Relaxed structures from a DFT study of a free-standing 1.27 nm diameter [111] nanowire of Al (Fm-3m); 55 atoms per repeat

They can include metastable forms, forms that only their symmetry keeps from distorting, and reference structures, such as a clean host or a free molecule. Many lattices were held, and may come from another functional.

A wire (55 Al atoms), relaxed in PBEsol:
55
Lattice="6.908 0 0 0 22.7 0 0 -11.35 19.6588" pbc="T F F"
Al 4.728 4.018 4.225
Al 0 5.675 4.247
Al 2.18 7.332 4.225
Al 2.361 4.78 5.486
Al 4.547 6.57 5.486
Al 4.728 1.65 5.592
Al 2.18 9.7 5.592
Al 0.074 3.272 5.668
Al 6.834 8.078 5.668
Al 2.361 2.361 6.883
Al 4.547 8.989 6.883
Al 0 0.84 7.038
Al 4.635 4.064 7.039
Al 0 5.675 7.044
Al 2.273 7.286 7.039
Al 0 10.51 7.038
Al 4.547 1.467 8.433
Al 0 3.262 8.436
Al 2.318 4.833 8.371
Al 4.59 6.517 8.371
Al 0 8.088 8.436
Al 2.361 9.883 8.433
Al 2.18 -0.007 8.462
Al 4.728 11.357 8.462
Al 6.834 0.87 9.829
Al 2.273 2.453 9.829
Al 4.59 3.991 9.829
Al 0 5.675 9.829
Al 2.318 7.359 9.829
Al 4.635 8.897 9.829
Al 0.074 10.48 9.829
Al 2.18 -0.007 11.196
Al 4.547 1.467 11.226
Al 0 3.262 11.222
Al 0 8.088 11.222
Al 2.361 9.883 11.226
Al 4.728 11.357 11.197
Al 2.318 4.833 11.287
Al 4.59 6.517 11.287
Al 0 0.84 12.621
Al 4.635 4.064 12.62
Al 0 5.675 12.615
Al 2.273 7.286 12.62
Al 0 10.51 12.621
Al 2.361 2.361 12.776
Al 4.547 8.989 12.776
Al 0.074 3.272 13.991
Al 6.834 8.078 13.991
Al 4.728 1.65 14.066
Al 2.18 9.7 14.066
Al 2.361 4.78 14.172
Al 4.547 6.57 14.172
Al 4.728 4.018 15.433
Al 0 5.675 15.412
Al 2.18 7.332 15.433

A wire (55 Al atoms), relaxed in r2SCAN:
55
Lattice="6.908 0 0 0 22.7 0 0 -11.35 19.6588" pbc="T F F"
Al 4.739 4.03 4.273
Al 0 5.675 4.303
Al 2.169 7.32 4.273
Al 2.363 4.798 5.539
Al 4.545 6.552 5.539
Al 4.739 1.686 5.627
Al 2.169 9.664 5.627
Al 0.081 3.302 5.72
Al 6.827 8.048 5.72
Al 2.363 2.398 6.924
Al 4.545 8.952 6.924
Al 0 0.889 7.066
Al 4.635 4.081 7.068
Al 0 5.675 7.086
Al 2.273 7.269 7.068
Al 0 10.461 7.066
Al 4.545 1.52 8.444
Al 2.321 4.845 8.392
Al 4.587 6.505 8.392
Al 2.363 9.83 8.444
Al 2.169 0.041 8.476
Al 0 3.299 8.458
Al 0 8.051 8.458
Al 4.739 11.309 8.476
Al 6.827 0.929 9.829
Al 2.273 2.487 9.829
Al 4.587 4.016 9.829
Al 0 5.675 9.829
Al 2.321 7.334 9.829
Al 4.635 8.863 9.829
Al 0.081 10.421 9.829
Al 2.169 0.041 11.183
Al 4.545 1.52 11.215
Al 0 3.299 11.201
Al 0 8.051 11.201
Al 2.363 9.83 11.215
Al 4.739 11.309 11.183
Al 2.321 4.845 11.266
Al 4.587 6.505 11.266
Al 0 0.889 12.592
Al 4.635 4.081 12.591
Al 0 5.675 12.572
Al 2.273 7.269 12.591
Al 0 10.461 12.593
Al 2.363 2.398 12.735
Al 4.545 8.952 12.735
Al 0.081 3.302 13.939
Al 6.828 8.048 13.939
Al 4.739 1.686 14.032
Al 2.169 9.664 14.032
Al 2.363 4.798 14.12
Al 4.545 6.552 14.12
Al 4.739 4.03 15.385
Al 0 5.675 15.356
Al 2.169 7.32 15.385
